Relaxed surfaces of FeNb3Se6 (P6322)

Miller indices refer to the conventional cell with roughly a = 6.1 Å, c = 12.9 Å. A slab's termination, or an adsorbate's site, needn't be the most stable one. Unless it was free, the lattice is the bulk crystal's, which may come from another functional.

A (0001) slab with H added as an adsorbate (Fe4HNb12Se24, net moment 0.3 μB), relaxed in r2SCAN with the first 21 atoms held:
41
Lattice="6.0574 0 0 0 10.4764 0 0 0 27.6256" pbc="T T F"
Fe 6.029 6.985 6.618
Se 2.019 0.012 7.695
Se 5.054 1.753 7.721
Se 2.02 3.473 7.694
Se 5.006 5.16 7.701
Se 2.128 6.985 7.651
Se 5.007 8.818 7.692
Nb 0.045 0.03 9.369
Nb 3.02 1.741 9.368
Nb 0.054 3.46 9.374
Nb 2.977 5.22 9.369
Nb 0.017 6.988 9.353
Nb 2.989 8.75 9.37
Se 5.04 1.731 11.029
Se 5.025 5.247 10.984
Se 1.998 6.957 11.02
Se 5.066 8.741 10.989
Se 2.019 0.02 11.05
Se 2.056 3.477 11.051
Fe 6.037 3.493 12.559
Fe 3.048 8.731 12.57
Se 4.057 0.016 14.141
Se 1.033 1.718 14.097
Se 4.045 3.498 14.144
Se 1.014 5.259 14.081
Se 4.038 6.976 14.114
Se 0.967 8.725 14.082
Nb 3.003 1.752 15.777
Nb 0.055 3.495 15.771
Nb 2.976 5.252 15.765
Nb 0.021 6.98 15.765
Nb 2.969 8.715 15.763
Nb 0.046 10.472 15.768
Se 4.066 3.536 17.429
Se 1.004 5.248 17.441
Se 4.028 6.989 17.404
Se 0.996 8.714 17.44
Se 4.051 10.443 17.423
Se 0.967 1.741 17.468
Fe 3.062 1.748 18.795
H 3.111 1.644 20.377

A (0001) slab with OH added as an adsorbate (Fe4HNb12OSe24, net moment 0.3 μB), relaxed in r2SCAN with the first 21 atoms held:
42
Lattice="6.0574 0 0 0 10.4764 0 0 0 27.6256" pbc="T T F"
Fe 6.029 6.985 6.618
Se 2.019 0.012 7.695
Se 5.054 1.753 7.721
Se 2.02 3.473 7.694
Se 5.006 5.16 7.701
Se 2.128 6.985 7.651
Se 5.007 8.818 7.692
Nb 0.045 0.03 9.369
Nb 3.02 1.741 9.368
Nb 0.054 3.46 9.374
Nb 2.977 5.22 9.369
Nb 0.017 6.988 9.353
Nb 2.989 8.75 9.37
Se 5.04 1.731 11.029
Se 5.025 5.247 10.984
Se 1.998 6.957 11.02
Se 5.066 8.741 10.989
Se 2.019 0.02 11.05
Se 2.056 3.477 11.051
Fe 6.037 3.493 12.559
Fe 3.048 8.731 12.57
Se 4.06 0.013 14.142
Se 1.035 1.716 14.097
Se 4.032 3.499 14.141
Se 1.006 5.251 14.083
Se 4.035 6.972 14.116
Se 0.968 8.721 14.082
Nb 3.005 1.748 15.775
Nb 0.047 3.494 15.767
Nb 2.973 5.248 15.766
Nb 0.017 6.98 15.767
Nb 2.971 8.713 15.762
Nb 0.05 10.47 15.766
Se 4.063 3.535 17.429
Se 1 5.244 17.44
Se 4.026 6.986 17.404
Se 0.998 8.713 17.44
Se 4.06 10.435 17.422
Se 0.96 1.744 17.468
Fe 3.056 1.744 18.784
O 3.152 1.714 20.557
H 3.966 1.63 21.057
